Relaxed structures: Pm-3m YMg(100) on Pnma ZrPtGe(100)

2 cells of YMg(100) on 1 of ZrPtGe(100), with [010] along [010]; the film is strained by +4.6% and +1.1% in the plane and −3.1% along its normal. The learned potential PET-MAD placed the film on the substrate, for up to three pairs of terminations. DFT then relaxed up to 6 Å on each side of the interface, with the rest of the substrate held and the rest of the film rigid, and the same atoms of each slab alone.

The interface (8 Ge, 8 Mg, 8 Pt, 8 Y and 8 Zr atoms), relaxed in r2SCAN+rVV10:
40
Lattice="3.9774 0 0 0 7.6849 0 0 0 40.32" pbc="T T F"
Zr 2.978 6.164 6.91
Zr 0.99 1.396 7.151
Pt 0.993 4.449 7.806
Ge 2.981 2.982 8.167
Ge 0.989 6.823 8.68
Pt 2.979 0.582 9.22
Zr 2.983 5.241 9.992
Zr 0.99 2.471 10.276
Pt 0.997 7.189 11.214
Ge 2.983 0.932 11.802
Ge 0.994 4.774 11.863
Pt 2.983 3.349 12.538
Zr 2.983 6.282 13.32
Zr 0.994 1.403 13.683
Pt 0.995 4.344 14.466
Ge 2.984 2.89 15.138
Ge 0.995 6.757 15.223
Pt 2.984 0.454 15.88
Zr 2.984 5.231 16.624
Zr 0.996 2.368 17.002
Pt 0.996 7.174 17.897
Ge 0.996 4.705 18.502
Ge 2.985 0.928 18.555
Pt 2.985 3.385 19.131
Y 2.984 6.152 20.11
Y 0.997 1.839 20.541
Mg 2.987 3.779 22.258
Mg 2.988 0.276 22.704
Y 0.999 5.829 24.104
Y 1 2.15 24.369
Mg 2.988 0.159 26.125
Mg 2.988 4.002 26.125
Y 0.999 2.08 27.967
Y 0.999 5.923 27.967
Mg 2.988 0.159 29.773
Mg 2.988 4.002 29.773
Y 0.996 2.08 31.624
Y 0.996 5.923 31.624
Mg 2.987 0.158 33.479
Mg 2.987 4.001 33.479

The strained slab of Pm-3m YMg(100) alone (8 Mg and 8 Y atoms), relaxed in r2SCAN+rVV10:
16
Lattice="3.9774 0 0 0 7.6849 0 0 0 25.92" pbc="T T F"
Y 1.021 2.08 6.487
Y 1.021 5.923 6.487
Mg 3.01 0.159 8.244
Mg 3.01 4.002 8.243
Y 1.021 2.08 10.103
Y 1.021 5.922 10.103
Mg 3.01 0.159 11.991
Mg 3.01 4.001 11.991
Y 1.021 2.08 13.833
Y 1.021 5.922 13.833
Mg 3.01 0.158 15.639
Mg 3.01 4.001 15.639
Y 1.018 2.08 17.49
Y 1.018 5.922 17.49
Mg 3.009 0.157 19.345
Mg 3.009 4 19.345

The interface (8 Ge, 8 Mg, 8 Pt, 8 Y and 8 Zr atoms), relaxed in r2SCAN+rVV10:
40
Lattice="3.9774 0 0 0 7.6849 0 0 0 40.32" pbc="T T F"
Zr 0.994 1.4 6.745
Ge 2.982 2.871 7.6
Pt 0.993 4.299 7.776
Ge 0.993 6.72 7.824
Pt 2.984 0.449 8.749
Zr 2.982 5.329 9.443
Zr 0.994 2.375 9.815
Pt 0.996 7.194 10.629
Ge 2.984 0.923 11.303
Ge 0.993 4.757 11.37
Pt 2.983 3.349 12.024
Zr 2.983 6.282 12.806
Zr 0.994 1.403 13.169
Pt 0.994 4.336 13.951
Ge 2.983 2.918 14.641
Ge 0.995 6.758 14.692
Pt 2.984 0.493 15.329
Zr 2.984 5.244 16.137
Zr 0.995 2.379 16.514
Pt 0.995 7.231 17.274
Ge 2.984 1.059 18.04
Ge 0.995 4.679 18.042
Pt 2.984 3.381 19.093
Zr 2.984 6.257 19.144
Y 0.995 1.2 20.179
Y 0.995 4.638 21.009
Mg 2.984 6.909 22.34
Mg 2.984 2.637 22.555
Y 0.996 0.922 24.42
Y 0.996 4.743 24.441
Mg 2.985 2.837 26.297
Mg 2.985 6.679 26.297
Y 0.996 0.915 28.139
Y 0.996 4.758 28.139
Mg 2.985 2.836 29.945
Mg 2.985 6.679 29.945
Y 0.993 0.915 31.796
Y 0.993 4.758 31.796
Mg 2.984 2.836 33.651
Mg 2.984 6.678 33.651

The interface (8 Ge, 8 Mg, 8 Pt, 8 Y and 8 Zr atoms), relaxed in r2SCAN+rVV10:
40
Lattice="3.9774 0 0 0 7.6849 0 0 0 40.32" pbc="T T F"
Ge 2.986 2.734 6.735
Pt 0.993 4.283 6.859
Ge 0.994 6.88 7.036
Pt 2.982 0.495 7.944
Zr 2.986 5.322 8.503
Zr 0.994 2.364 8.844
Pt 0.997 7.16 9.747
Ge 2.984 0.924 10.416
Ge 0.994 4.738 10.469
Pt 2.984 3.332 11.115
Zr 2.983 6.282 11.906
Zr 0.994 1.403 12.269
Pt 0.994 4.336 13.052
Ge 2.983 2.925 13.708
Ge 0.994 6.741 13.794
Pt 2.983 0.492 14.412
Zr 2.982 5.238 15.29
Zr 0.994 2.446 15.587
Pt 0.994 7.159 16.35
Ge 2.983 0.972 16.965
Ge 0.993 4.748 17.265
Pt 2.981 3.358 18.042
Zr 2.98 6.357 18.542
Zr 0.995 1.387 18.765
Y 0.986 4.089 20.295
Y 0.986 7.301 21.163
Mg 2.974 1.982 22.132
Mg 2.975 5.322 22.642
Y 0.986 3.509 24.348
Y 0.985 7.435 24.405
Mg 2.974 1.634 26.253
Mg 2.974 5.477 26.253
Y 0.985 3.556 28.095
Y 0.985 7.398 28.095
Mg 2.974 1.634 29.901
Mg 2.974 5.477 29.901
Y 0.982 3.556 31.752
Y 0.982 7.398 31.752
Mg 2.973 1.633 33.607
Mg 2.973 5.476 33.607
